Relaxed point defects in CaBiS2F (P4/nmm)

Each is one defect in a periodic cell, named by the atoms that it adds and removes. Nearby atoms may have rearranged, and its site needn't be the most stable one. Unless it was free, the lattice is the bulk crystal's, which may come from another functional.

One interstitial Bi atom (Bi17Ca16F16S32, charge +3), loosely relaxed in r2SCAN+rVV10:
81
Lattice="7.859 7.859 0 -7.859 7.859 0 0 0 13.7457" pbc="T T T"
F -4.885 4.913 0.005
F 2.971 4.904 0.01
F -2.944 6.865 0.007
F -2.938 10.819 0.009
Ca 0.898 0.971 0.203
Ca -2.925 4.906 1.262
Ca 0.989 4.959 1.279
Ca -2.887 8.841 1.288
Ca 1.001 8.841 1.288
Ca 4.871 8.84 1.274
Ca 0.992 12.723 1.277
Ca -2.922 12.779 1.262
S -0.967 6.863 2.489
S 2.988 6.858 2.478
S -0.966 10.821 2.488
S 2.988 10.825 2.477
S -0.896 2.91 2.596
S -0.893 14.781 2.582
S -4.855 6.878 2.68
S -4.848 10.818 2.694
Bi -6.673 8.863 3.081
Bi -0.896 6.899 4.98
Bi 2.961 6.902 4.965
Bi -0.896 10.784 4.978
Bi 2.961 10.781 4.964
Bi -1.014 3.017 5.176
Bi -1.009 14.671 5.16
Bi -4.751 6.781 5.297
Bi -4.746 10.908 5.315
S -2.885 4.899 5.423
S 1.039 4.9 5.392
S -2.892 8.842 5.436
S 1.031 8.842 5.351
S 4.966 8.842 5.358
S -2.881 12.789 5.425
S 1.038 12.784 5.385
S -6.796 8.846 5.641
S -0.94 2.933 8.35
S -0.949 6.874 8.316
S 2.981 6.863 8.3
S -0.949 10.804 8.314
S 2.981 10.816 8.298
S -0.939 14.747 8.347
S -4.876 6.886 8.358
S -4.875 10.795 8.361
Bi -2.94 4.907 8.725
Bi 0.985 4.957 8.726
Bi 0.99 8.839 8.747
Bi 4.863 8.839 8.693
Bi 0.985 12.723 8.718
Bi -2.937 12.774 8.726
Bi 0.973 0.978 8.777
Bi -2.883 8.838 8.758
S -2.955 4.923 11.22
S 0.986 4.93 11.216
S 0.983 8.839 11.236
S 4.877 8.839 11.184
S 0.985 12.745 11.209
S -2.958 12.752 11.222
S -6.872 8.84 11.267
S -2.934 8.839 11.25
Ca -1.095 3.063 12.281
Ca -4.813 6.777 12.328
Ca -4.814 10.897 12.339
Ca -1.099 14.615 12.273
Ca -0.962 6.896 12.419
Ca 2.933 6.885 12.41
Ca -0.962 10.784 12.419
Ca 2.935 10.792 12.41
F 0.976 3.103 13.614
F 6.658 8.839 13.551
F 0.986 14.564 13.598
F -2.947 2.972 13.728
F -0.994 4.921 13.732
F 4.909 6.848 13.725
F 0.993 6.882 13.731
F -4.8 8.848 13.676
F -0.961 8.839 13.741
F 2.951 8.839 13.725
F 0.993 10.798 13.729
F -0.992 12.762 13.729

One interstitial Bi atom (Bi17Ca16F16S32, charge +2, atomic moments summing to 0.7 μB), loosely relaxed in r2SCAN+rVV10:
81
Lattice="7.859 7.859 0 -7.859 7.859 0 0 0 13.7457" pbc="T T T"
Ca 0.92 0.976 0.253
Ca -2.882 4.906 1.261
Ca 1.031 4.949 1.282
Ca -2.853 8.842 1.272
Ca 1.037 8.842 1.293
Ca 4.924 8.841 1.295
Ca 1.029 12.736 1.282
Ca -2.879 12.78 1.256
S -0.939 6.863 2.476
S 3.011 6.862 2.473
S -0.938 10.821 2.476
S 3.011 10.823 2.472
S -0.841 2.881 2.602
S -4.799 6.829 2.603
S -4.785 10.874 2.598
S -0.837 14.811 2.59
Bi -6.521 8.867 3.106
Bi -0.932 6.887 4.973
Bi 2.944 6.883 4.969
Bi -0.933 10.792 4.973
Bi 2.944 10.796 4.968
Bi -1.039 2.993 5.174
Bi -4.83 6.838 5.228
Bi 6.818 6.824 5.157
Bi -4.829 10.84 5.227
S 0.953 8.84 5.336
S -3.011 4.936 5.435
S 0.937 4.884 5.376
S 4.847 4.883 5.44
S -2.967 8.839 5.386
S 4.834 8.84 5.353
S 0.936 12.795 5.374
S 0.676 0.967 5.898
S -0.997 6.874 8.314
S 2.931 6.875 8.303
S -0.998 10.805 8.313
S 2.932 10.804 8.302
S 2.916 2.925 8.351
S -1.012 2.969 8.421
S 6.845 6.85 8.423
S -4.941 6.893 8.358
Bi -2.942 4.914 8.721
Bi 0.986 4.948 8.718
Bi -2.898 8.84 8.731
Bi 0.996 8.84 8.745
Bi 4.878 8.839 8.697
Bi 0.985 12.732 8.716
Bi -2.942 12.766 8.72
Bi 0.977 0.98 8.781
S -2.931 4.932 11.227
S 1.017 4.941 11.212
S -2.904 8.84 11.229
S 1.014 8.84 11.24
S 4.884 8.841 11.19
S -2.934 12.748 11.226
S 1.018 12.738 11.209
S -6.854 8.841 11.309
Ca -1.057 3.058 12.273
Ca -4.791 6.795 12.337
Ca -4.792 10.885 12.34
Ca -1.058 14.623 12.267
Ca -0.923 6.892 12.415
Ca 2.977 6.887 12.422
Ca -0.923 10.79 12.413
Ca 2.978 10.796 12.424
F 6.683 8.842 13.546
F 1.008 3.111 13.607
F 1.008 14.565 13.599
F -2.903 2.971 13.735
F -4.846 4.912 13.743
F -0.947 4.92 13.729
F 3.012 4.913 13.74
F -2.891 6.87 13.734
F 1.034 6.883 13.735
F 4.956 6.854 13.731
F -4.764 8.84 13.668
F -0.919 8.841 13.736
F 2.996 8.841 13.739
F -2.891 10.812 13.732
F 1.034 10.8 13.735
F -0.947 12.762 13.725

F in place of one S atom (Bi16Ca16F17S31, charge +1), loosely relaxed in r2SCAN+rVV10:
80
Lattice="7.859 7.859 0 -7.859 7.859 0 0 0 13.7457" pbc="T T T"
F -2.946 2.947 0.005
F -4.91 4.912 0.006
F -0.989 4.902 0.006
F -2.954 6.867 0.005
F 4.906 6.863 0.007
F -0.994 12.764 0.009
Ca -2.95 4.907 1.336
Ca 0.98 4.896 1.298
Ca 4.898 4.897 1.331
Ca -6.882 8.835 1.255
Ca -2.962 8.837 1.298
Ca 0.979 8.837 1.31
Ca 4.916 8.836 1.3
Ca 0.979 12.773 1.3
S -0.957 2.915 2.489
S 2.914 2.914 2.489
S -4.944 6.899 2.491
S -0.989 6.867 2.489
S 2.947 6.865 2.491
S -0.991 10.807 2.491
S 2.948 10.808 2.494
S -0.959 14.756 2.488
Bi -0.984 2.942 4.999
Bi -4.908 6.876 4.999
Bi -0.976 6.878 4.981
Bi 2.942 6.877 4.986
Bi 6.872 6.877 4.996
Bi -4.91 10.803 5.002
Bi -0.979 10.796 4.984
Bi 2.943 10.796 4.989
S -2.944 4.91 5.382
S 0.984 4.911 5.389
S -2.941 8.838 5.389
S 0.983 8.838 5.386
S 4.912 8.839 5.393
S -2.941 12.77 5.382
S 0.985 12.769 5.39
S -6.871 8.841 5.63
S -0.961 2.925 8.433
S -4.925 6.9 8.426
S -0.979 6.877 8.377
S 2.958 6.88 8.377
S 6.903 6.903 8.445
S -4.928 10.788 8.409
S -0.979 10.814 8.378
S 2.95 10.81 8.378
Bi 0.996 4.925 8.74
Bi -2.932 8.849 8.745
Bi 4.902 8.848 8.746
Bi -6.844 8.867 8.724
Bi 0.994 12.764 8.75
Bi -2.95 4.911 8.753
Bi 0.996 8.85 8.755
Bi -2.936 12.78 8.753
F 1.078 1.079 10.961
S -2.984 8.835 11.245
S 4.964 8.837 11.247
S -2.944 4.909 11.253
S 0.978 4.872 11.25
S 0.982 8.839 11.257
S -2.952 12.764 11.252
S 0.98 12.823 11.251
Ca -1.022 2.981 12.431
Ca -4.874 6.834 12.431
Ca -0.981 6.876 12.442
Ca 2.938 6.872 12.44
Ca -4.891 10.823 12.411
Ca -0.986 10.795 12.44
Ca 2.942 10.799 12.439
Ca -1.035 14.681 12.443
F -0.955 0.974 13.649
F 0.977 2.906 13.649
F -6.882 6.905 13.646
F 2.943 4.893 13.744
F 0.979 6.867 13.742
F -4.947 8.833 13.652
F -0.991 8.837 13.744
F 2.95 8.837 13.742
F -2.963 10.8 13.743
F 0.979 10.807 13.739

F in place of one Ca atom (Bi16Ca15F17S32, charge -1), relaxed in r2SCAN+rVV10:
80
Lattice="7.859 7.859 0 -7.859 7.859 0 0 0 13.7457" pbc="T T T"
F 4.955 6.867 0.045
F -0.955 8.898 0.054
Ca 4.792 4.859 1.105
Ca 1.181 12.762 1.11
Ca -3.079 8.812 1.24
Ca -2.905 4.949 1.29
Ca 0.992 4.877 1.273
Ca 1.095 8.821 1.251
Ca 5.057 8.882 1.352
S -1.027 3.178 2.469
S -4.867 6.795 2.475
S 3.004 6.885 2.51
S -0.958 7.08 2.485
S 2.958 10.798 2.498
S -4.821 10.881 2.457
S -0.916 11.122 2.774
S -0.962 13.217 2.751
F 6.36 7.928 2.981
Bi -1 2.986 4.913
Bi 2.936 2.988 4.916
Bi -4.92 6.895 4.94
Bi 6.806 6.944 4.933
Bi -1.001 6.922 4.974
Bi 2.938 6.915 5.006
Bi 2.948 10.873 4.996
S 0.947 0.979 5.311
S 0.944 4.945 5.323
S -2.961 4.949 5.408
S -2.949 8.913 5.352
S 0.937 8.914 5.41
Bi -0.988 10.881 5.442
S 4.842 8.868 5.501
S 4.844 4.967 5.587
S 0.998 12.817 5.572
S 6.869 6.897 8.218
S -0.981 2.966 8.323
S -0.972 6.908 8.316
S 2.95 2.972 8.372
S -4.904 6.895 8.37
S 2.944 6.909 8.365
S -0.977 10.837 8.425
S 2.947 10.828 8.383
Bi 0.992 0.997 8.677
Bi -2.908 4.924 8.722
Bi 0.988 4.922 8.696
Bi -2.947 8.839 8.704
Bi 4.946 8.856 8.716
Bi 1.035 12.802 8.748
Bi 4.896 4.948 8.781
Bi 1.021 8.84 8.751
S -2.888 4.917 11.21
S 0.992 4.962 11.173
S -6.884 8.825 11.17
S -2.876 8.837 11.192
S 1.016 8.838 11.247
S 4.944 8.822 11.21
S 1.017 12.727 11.228
S -2.915 12.784 11.27
Ca 2.89 2.892 12.416
Ca -4.912 6.913 12.41
Ca -0.951 6.894 12.433
Ca 2.998 6.903 12.392
Ca -0.951 10.783 12.395
Ca 3.045 10.781 12.377
Ca -0.919 2.902 12.518
Ca -0.908 14.764 12.519
F 1.008 3.122 13.614
F -4.775 4.886 13.645
F 2.913 4.949 13.641
F -4.781 8.828 13.567
F 1.037 14.584 13.625
F -2.914 2.974 13.739
F -0.97 4.976 13.728
F -2.904 6.883 13.708
F 1.026 6.898 13.721
F 3.031 8.839 13.727
F 6.789 8.824 13.68
F -2.932 10.768 13.695
F 1.056 10.765 13.711
F -0.961 12.681 13.68

F in place of one Bi atom (Bi15Ca16F17S32, charge -2), loosely relaxed in r2SCAN+rVV10:
80
Lattice="7.859 7.859 0 -7.859 7.859 0 0 0 13.7457" pbc="T T T"
F -0.958 0.983 0.01
F 0.983 2.927 0.01
F -0.983 4.92 0.001
F 2.949 4.92 0.001
F -6.876 6.9 0.007
F -2.941 6.877 -0.001
F 4.907 6.876 -0.001
F -4.935 8.842 0.011
F -2.941 10.808 -0.001
F 4.907 10.808 -0.001
F -0.983 12.764 0
F 2.949 12.764 0
Ca -2.947 4.912 1.314
Ca 0.983 4.906 1.299
Ca 4.913 4.913 1.314
Ca -2.957 8.842 1.299
Ca 0.982 8.842 1.268
Ca 4.922 8.842 1.298
Ca 0.983 12.779 1.297
Ca 0.982 0.983 1.376
S -0.992 2.959 2.509
S 2.957 2.959 2.51
S -4.902 6.865 2.51
S -0.975 6.887 2.497
S 2.94 6.887 2.497
S -0.974 10.797 2.498
S 2.939 10.797 2.498
S -0.991 14.724 2.509
Bi -0.97 2.939 5.049
Bi 2.938 2.939 5.05
Bi -4.921 6.885 5.049
Bi -0.987 6.873 5.019
Bi 2.955 6.873 5.018
Bi -0.987 10.808 5.019
Bi 2.955 10.808 5.02
Bi -0.97 14.744 5.048
S -2.946 4.912 5.33
S 0.984 4.918 5.338
S -6.875 8.841 5.296
S -2.946 8.841 5.339
S 4.914 8.84 5.34
S -2.944 12.77 5.331
S 0.984 12.764 5.339
S 0.985 8.841 5.355
S -0.983 2.967 8.274
S 2.952 2.968 8.273
S -4.912 6.858 8.276
S -0.991 6.896 8.339
S 2.961 6.893 8.338
S -0.989 10.788 8.337
S 2.96 10.788 8.337
S -0.98 14.716 8.277
Bi 0.98 4.772 8.714
Bi -2.949 4.911 8.661
Bi -3.104 8.844 8.714
Bi 0.981 8.844 8.712
Bi 5.067 8.844 8.715
Bi -2.945 12.77 8.661
Bi 0.983 12.906 8.714
F 0.984 0.996 9.691
S -2.946 4.912 11.225
S 0.984 4.875 11.246
S 4.912 4.912 11.224
S -2.989 8.842 11.246
S 0.983 8.841 11.245
S 4.955 8.842 11.246
S 0.983 12.806 11.247
S 0.982 0.984 11.344
Ca -0.995 2.962 12.417
Ca 2.96 2.962 12.418
Ca -4.898 6.863 12.416
Ca -0.991 6.87 12.382
Ca 2.957 6.87 12.382
Ca 6.864 6.862 12.415
Ca -0.992 10.814 12.382
Ca 2.957 10.814 12.382
F 0.983 6.871 13.721
F -0.99 8.842 13.722
F 2.956 8.842 13.722
F 0.983 10.813 13.72

F in place of one Bi atom (Bi15Ca16F17S32, charge -1, atomic moments summing to 0.7 μB), loosely relaxed in r2SCAN+rVV10:
80
Lattice="7.859 7.859 0 -7.859 7.859 0 0 0 13.7457" pbc="T T T"
F -0.958 0.983 0.002
F 0.983 2.926 -0.001
F -4.935 8.842 0.002
Ca -2.947 4.912 1.304
Ca 0.983 4.907 1.289
Ca 4.912 4.912 1.304
Ca -2.955 8.842 1.291
Ca 0.982 8.841 1.273
Ca 4.92 8.842 1.291
Ca 0.983 12.777 1.287
Ca 0.983 0.983 1.369
S -0.993 2.96 2.489
S 2.959 2.961 2.49
S -4.901 6.863 2.49
S -0.979 6.881 2.479
S 2.944 6.881 2.479
S -0.979 10.802 2.478
S 2.944 10.802 2.479
S -0.993 14.723 2.488
Bi -0.963 2.933 5.014
Bi 2.933 2.934 5.016
Bi -4.927 6.891 5.016
Bi -0.98 6.881 4.992
Bi 2.949 6.879 4.993
Bi -0.98 10.803 4.993
Bi 2.949 10.802 4.993
Bi -0.963 14.748 5.013
S -6.873 8.841 5.312
S -2.944 4.912 5.354
S 0.985 4.919 5.353
S -2.946 8.842 5.351
S 0.988 8.842 5.37
S 4.918 8.841 5.352
S -2.943 12.771 5.356
S 0.988 12.763 5.353
S -1 2.975 8.312
S 2.966 2.986 8.313
S -4.906 6.852 8.311
S -0.993 14.7 8.315
S -1.002 6.889 8.358
S 2.964 6.882 8.357
S -0.999 10.8 8.358
S 2.965 10.792 8.357
Bi 0.982 4.8 8.734
Bi -2.951 4.915 8.698
Bi 4.911 4.913 8.7
Bi -3.064 8.842 8.736
Bi 0.983 8.841 8.726
Bi 5.025 8.844 8.737
Bi 0.985 12.88 8.734
F 0.979 0.995 9.676
S -2.946 4.912 11.229
S 0.984 4.884 11.244
S 4.914 4.912 11.229
S 0.983 8.841 11.243
S 0.982 12.797 11.245
S 0.983 0.985 11.33
S -2.974 8.842 11.255
S 4.941 8.842 11.255
Ca -0.991 2.956 12.421
Ca -4.901 6.868 12.419
Ca -0.989 6.875 12.396
Ca 2.954 6.875 12.396
Ca 6.868 6.869 12.42
Ca -4.902 10.814 12.421
Ca -0.988 10.807 12.396
Ca 2.955 10.808 12.396
F -2.95 2.95 13.734
F -0.984 4.918 13.732
F 2.95 4.918 13.732
F -6.876 6.9 13.742
F -2.943 6.875 13.734
F 0.983 6.872 13.717
F 4.909 6.874 13.733
F -0.987 8.841 13.723
F 2.953 8.841 13.723
F -2.943 10.809 13.733
F 0.983 10.811 13.717
F -0.984 12.766 13.731
F 2.95 12.766 13.732

S in place of one F atom (Bi16Ca16F15S33, charge -1), loosely relaxed in r2SCAN+rVV10:
80
Lattice="7.859 7.859 0 -7.859 7.859 0 0 0 13.7457" pbc="T T T"
S -4.902 8.839 0
F -0.943 8.838 0.013
F 6.839 8.839 0.01
F -2.831 10.919 0.002
Ca -2.944 4.911 1.297
Ca 0.98 4.908 1.297
Ca 1 8.839 1.315
Ca 4.895 8.839 1.314
Ca -2.944 12.767 1.298
Ca 0.98 12.771 1.296
Ca 0.832 0.984 1.434
Ca -2.788 8.842 1.445
S -1.036 2.972 2.518
S -4.916 6.812 2.55
S -0.927 6.846 2.518
S 2.948 6.887 2.493
S 6.825 6.85 2.515
S -0.924 10.834 2.521
S 2.948 10.792 2.492
S 2.943 3.008 2.553
Bi -0.977 2.94 5.014
Bi 2.95 2.967 5.014
Bi -4.91 6.856 5.016
Bi -0.981 6.882 5.017
Bi 2.949 6.874 4.992
Bi 6.881 6.881 5.013
Bi -0.981 10.799 5.018
Bi 2.948 10.805 4.995
S 0.956 0.985 5.304
S -2.925 8.843 5.292
S -2.945 4.905 5.41
S 0.976 4.911 5.416
S 4.912 4.913 5.411
S 0.988 8.841 5.4
S 4.901 8.841 5.4
S 0.974 12.766 5.415
S -0.987 2.944 8.322
S -0.987 6.876 8.323
S 2.943 6.885 8.344
S 6.872 6.877 8.324
S -0.986 10.804 8.323
S 2.943 10.795 8.342
S 2.942 2.973 8.439
S -4.917 6.848 8.439
Bi 0.964 0.98 8.727
Bi -2.955 4.911 8.725
Bi 0.983 4.91 8.722
Bi 4.906 4.909 8.725
Bi -2.931 8.839 8.727
Bi 0.974 8.841 8.746
Bi 4.914 8.842 8.746
Bi 0.985 12.769 8.724
S 0.923 0.981 11.187
S -2.921 4.854 11.22
S 0.953 4.968 11.22
S 4.937 4.965 11.221
S -2.89 8.84 11.187
S 0.992 8.839 11.248
S 4.902 8.838 11.247
S 0.953 12.711 11.22
Ca 2.94 3.102 12.306
Ca -4.915 6.715 12.307
Ca -0.979 2.947 12.441
Ca -0.988 6.872 12.444
Ca 2.947 6.893 12.425
Ca -0.988 10.806 12.444
Ca 2.947 10.784 12.424
Ca -0.978 14.731 12.442
F 0.875 3.059 13.737
F -0.981 4.906 13.743
F 2.947 4.952 13.732
F -2.836 6.755 13.741
F 0.991 6.884 13.742
F 4.903 6.885 13.741
F 2.947 8.839 13.743
F 0.99 10.793 13.741
F 4.904 10.792 13.74
F 2.948 12.723 13.732
F -0.982 12.771 13.743
F 0.877 14.616 13.734

S in place of one Ca atom (Bi16Ca15F16S33, charge +2), relaxed in r2SCAN+rVV10:
80
Lattice="7.859 7.859 0 -7.859 7.859 0 0 0 13.7457" pbc="T T T"
F -1.022 4.947 0.026
F 2.986 4.946 0.026
F -2.935 2.989 0.07
F -2.961 10.848 0.069
Ca -3.023 4.998 1.227
Ca 0.982 5.026 1.193
Ca 4.986 4.997 1.228
Ca -2.946 8.799 1.24
Ca 4.908 8.799 1.239
Ca 0.982 8.868 1.253
Ca 0.982 12.835 1.26
S -0.986 6.821 2.478
S 2.946 6.821 2.477
S -4.895 6.882 2.486
S 6.856 6.884 2.483
S -1.06 10.793 2.463
S 3.024 10.794 2.467
S -0.638 2.769 2.639
S 2.596 2.77 2.641
S 0.98 1.599 2.671
Bi -4.884 6.801 4.943
Bi -0.965 10.769 4.947
Bi 2.922 10.766 4.949
Bi -1.018 14.656 4.942
Bi 2.928 6.847 4.972
Bi -0.964 6.851 4.972
S -2.911 4.838 5.32
S 0.979 4.845 5.327
S -2.973 8.823 5.335
S 0.98 8.8 5.305
S 4.929 8.825 5.34
S -2.992 12.695 5.321
S 0.98 12.737 5.293
Bi -1.038 2.92 5.483
S -6.88 8.81 5.455
Bi -4.859 10.782 5.485
S -0.981 2.89 8.22
S -4.923 10.748 8.219
S -4.912 6.848 8.31
S -0.982 6.835 8.293
S 2.938 6.837 8.293
S -0.993 10.781 8.289
S 2.95 10.782 8.289
S -0.99 14.708 8.314
Bi 0.981 4.979 8.722
Bi -2.889 8.793 8.717
Bi 0.98 8.847 8.71
Bi 4.844 8.793 8.715
Bi 0.981 12.732 8.706
Bi -3.003 4.917 8.763
Bi -6.877 8.724 8.779
Bi -2.9 12.775 8.759
S 0.981 1.02 11.237
S -2.929 4.896 11.228
S 0.982 4.909 11.193
S 4.894 4.895 11.231
S 0.983 8.847 11.193
S -2.945 8.875 11.189
S 4.911 8.873 11.187
S 0.981 12.751 11.176
Ca -0.995 6.892 12.377
Ca 2.96 6.892 12.378
Ca -0.987 10.824 12.43
Ca 2.952 10.824 12.429
Ca -0.951 2.93 12.525
Ca 2.914 2.93 12.526
Ca -4.97 6.948 12.484
Ca 6.935 6.948 12.485
F 0.983 14.609 13.639
F 0.981 3.149 13.694
F -4.908 4.914 13.705
F -2.935 6.881 13.684
F 0.982 6.92 13.664
F 4.898 6.88 13.684
F -0.985 8.843 13.703
F 2.95 8.843 13.703
F -4.769 8.869 13.68
F 6.732 8.87 13.68
F 0.983 10.821 13.726
F -0.986 12.773 13.705

S in place of one Ca atom (Bi16Ca15F16S33, charge +1, atomic moments summing to 0.7 μB), relaxed in r2SCAN+rVV10:
80
Lattice="7.859 7.859 0 -7.859 7.859 0 0 0 13.7457" pbc="T T T"
F -1.023 4.955 0.018
F 2.985 4.955 0.018
F -2.943 2.989 0.056
F -2.955 10.848 0.056
Ca -3.008 4.984 1.238
Ca 0.981 5.018 1.201
Ca 4.969 4.985 1.239
Ca -2.957 8.81 1.252
Ca 4.918 8.81 1.251
Ca 0.981 8.868 1.266
Ca 0.981 12.833 1.271
S 0.981 1.601 2.339
S -0.983 6.823 2.483
S 2.943 6.822 2.484
S -4.885 6.867 2.484
S 6.845 6.865 2.484
S -1.057 10.788 2.47
S 3.019 10.789 2.471
S -0.651 2.777 2.62
S 2.613 2.779 2.619
Bi -1.009 14.65 4.95
Bi -4.886 6.791 4.951
Bi -0.978 6.835 4.98
Bi 2.943 6.835 4.98
Bi -0.979 10.76 4.957
Bi 2.943 10.76 4.957
S -2.901 4.821 5.299
S -2.967 8.803 5.331
S 0.98 8.791 5.302
S 4.925 8.803 5.332
S -3 12.68 5.297
S 0.98 12.717 5.29
Bi -0.965 2.866 5.423
S 0.979 4.852 5.399
Bi -4.929 10.725 5.424
S -6.881 8.771 5.514
S -0.98 2.913 8.265
S -4.907 6.857 8.338
S -0.984 6.853 8.303
S 2.942 6.853 8.302
S -4.92 10.772 8.263
S -0.987 10.787 8.293
S 2.947 10.787 8.292
S -0.992 14.716 8.339
Bi 0.982 4.964 8.733
Bi -2.909 8.812 8.725
Bi 4.866 8.811 8.724
Bi 0.98 8.851 8.716
Bi 0.98 12.748 8.711
Bi -2.989 4.918 8.753
Bi -6.877 8.765 8.793
Bi -2.911 12.776 8.753
S -2.934 4.903 11.226
S 0.981 4.938 11.206
S 4.897 4.903 11.227
S -2.937 8.871 11.199
S 0.982 8.858 11.201
S 4.9 8.872 11.199
S 0.982 12.751 11.186
S 0.981 1.028 11.263
Ca -0.997 6.897 12.381
Ca 2.959 6.897 12.38
Ca -0.989 10.826 12.429
Ca 2.952 10.825 12.428
Ca -0.957 2.936 12.51
Ca 2.919 2.937 12.509
Ca -4.97 6.948 12.485
Ca 6.932 6.948 12.487
F 0.981 3.177 13.657
F -4.905 4.913 13.714
F -2.937 6.881 13.697
F 0.981 6.925 13.678
F 4.898 6.881 13.697
F -0.988 8.846 13.715
F 2.95 8.846 13.714
F -4.77 8.873 13.679
F 6.732 8.873 13.68
F 0.981 10.823 13.733
F -0.992 12.772 13.716
F 0.981 14.608 13.65

S in place of one Bi atom (Bi15Ca16F16S33, charge +1), relaxed in r2SCAN+rVV10:
80
Lattice="7.859 7.859 0 -7.859 7.859 0 0 0 13.7457" pbc="T T T"
F -4.914 4.918 0.001
F -0.995 4.933 0.002
F 2.952 4.933 0.003
F -2.953 6.885 0.002
F 4.909 6.885 0.002
F -0.989 12.778 0.001
Ca 0.979 0.983 1.291
Ca -2.961 4.925 1.344
Ca 0.978 4.93 1.303
Ca 4.918 4.926 1.345
Ca -2.958 8.851 1.302
Ca 0.978 8.862 1.318
Ca 4.915 8.851 1.301
Ca 0.978 12.789 1.304
S -0.971 2.94 2.473
S 2.929 2.939 2.475
S -4.927 6.891 2.47
S -0.986 6.881 2.48
S 2.944 6.881 2.481
S 6.885 6.892 2.47
S -0.988 10.809 2.488
S 2.947 10.808 2.488
Bi -0.967 2.915 4.967
Bi -4.922 6.867 4.982
Bi -0.988 6.866 4.976
Bi 2.953 6.868 4.978
Bi -4.931 10.773 4.968
Bi -0.985 10.797 4.989
Bi 2.953 10.798 4.99
Bi -0.973 14.727 4.985
S -2.917 4.887 5.356
S 1 4.894 5.4
S -6.858 8.809 5.405
S -2.936 8.827 5.387
S 0.998 8.827 5.382
S 4.936 8.827 5.388
S -2.942 12.747 5.352
S 1 12.754 5.377
S -4.785 6.731 8.363
S -0.972 6.891 8.352
S 2.954 6.882 8.352
S -0.985 10.79 8.379
S 2.968 10.789 8.38
S -1.095 14.586 8.362
S -0.638 2.641 8.501
S 2.611 2.643 8.507
Bi -2.977 4.902 8.724
Bi 0.987 8.908 8.746
Bi -2.909 12.767 8.728
Bi 0.984 12.79 8.739
Bi 0.986 5.048 8.772
Bi -2.96 8.771 8.759
Bi 4.927 8.768 8.761
S 0.985 1.391 9.023
S 0.983 1.125 11.014
S -2.949 4.925 11.234
S 4.911 4.924 11.232
S -2.973 8.836 11.25
S 0.981 8.858 11.247
S 0.982 12.807 11.244
S 0.981 4.947 11.254
S 4.937 8.839 11.251
Ca -4.869 6.836 12.436
Ca 6.827 6.836 12.436
Ca -0.978 10.818 12.437
Ca 2.934 10.818 12.438
Ca -1.024 3.006 12.459
Ca 2.984 3.008 12.459
Ca -0.985 6.905 12.454
Ca 2.943 6.905 12.455
F -6.88 6.926 13.643
F -0.949 0.994 13.662
F -2.954 2.965 13.742
F 0.979 2.951 13.686
F 0.978 6.897 13.743
F -4.951 8.853 13.661
F -0.993 8.861 13.74
F 2.949 8.86 13.741
F -2.949 10.825 13.744
F 0.977 10.825 13.738

Ca in place of one F atom (Bi16Ca17F15S32, charge +3), relaxed in r2SCAN+rVV10:
80
Lattice="7.859 7.859 0 -7.859 7.859 0 0 0 13.7457" pbc="T T T"
F -2.911 2.923 0.002
F 4.949 6.898 0.004
Ca -5.157 8.839 0.033
F -1.007 8.843 0.067
F -0.84 0.982 0.23
Ca -3.01 4.92 1.248
Ca 1.039 4.908 1.211
Ca 1.039 12.773 1.21
Ca 4.85 4.903 1.252
Ca 1.035 8.841 1.296
Ca 4.874 8.841 1.327
Ca -2.6 8.842 1.791
Ca 0.523 0.982 2.271
S -0.929 6.779 2.481
S 2.932 6.825 2.475
S -4.995 6.977 2.461
S -4.995 10.705 2.463
S -0.928 10.904 2.482
S 2.933 10.857 2.475
S -1.125 3.09 2.573
S -1.124 14.591 2.574
Bi 2.896 2.926 4.994
Bi -4.963 6.897 4.992
Bi -0.978 6.857 5.009
Bi 2.908 6.875 4.982
Bi -0.978 10.825 5.01
Bi 2.908 10.806 4.981
Bi -1.096 3.009 5.108
Bi 6.762 6.813 5.108
S 0.889 0.981 5.214
S -2.962 8.84 5.166
S 0.96 8.841 5.333
S 0.955 4.89 5.391
S 4.85 4.863 5.401
S -3.01 4.959 5.401
S 4.859 8.841 5.373
S 0.956 12.791 5.39
S -0.974 2.924 8.335
S -1.02 6.888 8.297
S 6.885 6.897 8.335
S -1.02 10.793 8.297
S 2.937 6.884 8.374
S 2.937 10.797 8.373
S 2.928 2.979 8.529
S -4.931 6.842 8.529
Bi -2.891 4.87 8.687
Bi 0.969 4.968 8.666
Bi -2.944 8.84 8.708
Bi 1.005 8.84 8.717
Bi 0.969 12.713 8.665
Bi -2.891 12.811 8.687
Bi -6.826 8.84 8.762
Bi 4.937 8.84 8.767
S -2.801 4.813 11.212
S 0.897 5.024 11.191
S -3.011 8.84 11.222
S 0.964 8.84 11.226
S 0.896 12.656 11.189
S -2.801 12.868 11.213
S -6.76 8.84 11.288
S 5.019 8.84 11.275
Ca 2.972 3.36 11.824
Ca -4.887 6.46 11.822
Ca -0.974 6.937 12.426
Ca 2.98 6.948 12.396
Ca -0.972 10.745 12.423
Ca 2.979 10.732 12.394
Ca -0.907 2.889 12.53
Ca -0.907 14.792 12.531
F 1.294 2.801 13.643
F -4.874 4.884 13.604
F 2.987 4.936 13.606
F -6.567 7.019 13.643
F -0.992 4.937 13.734
F 0.995 6.893 13.71
F -3.417 7.294 13.723
F 2.968 8.84 13.737
F -3.419 10.384 13.725
F 0.996 10.788 13.708
F -0.991 12.743 13.734
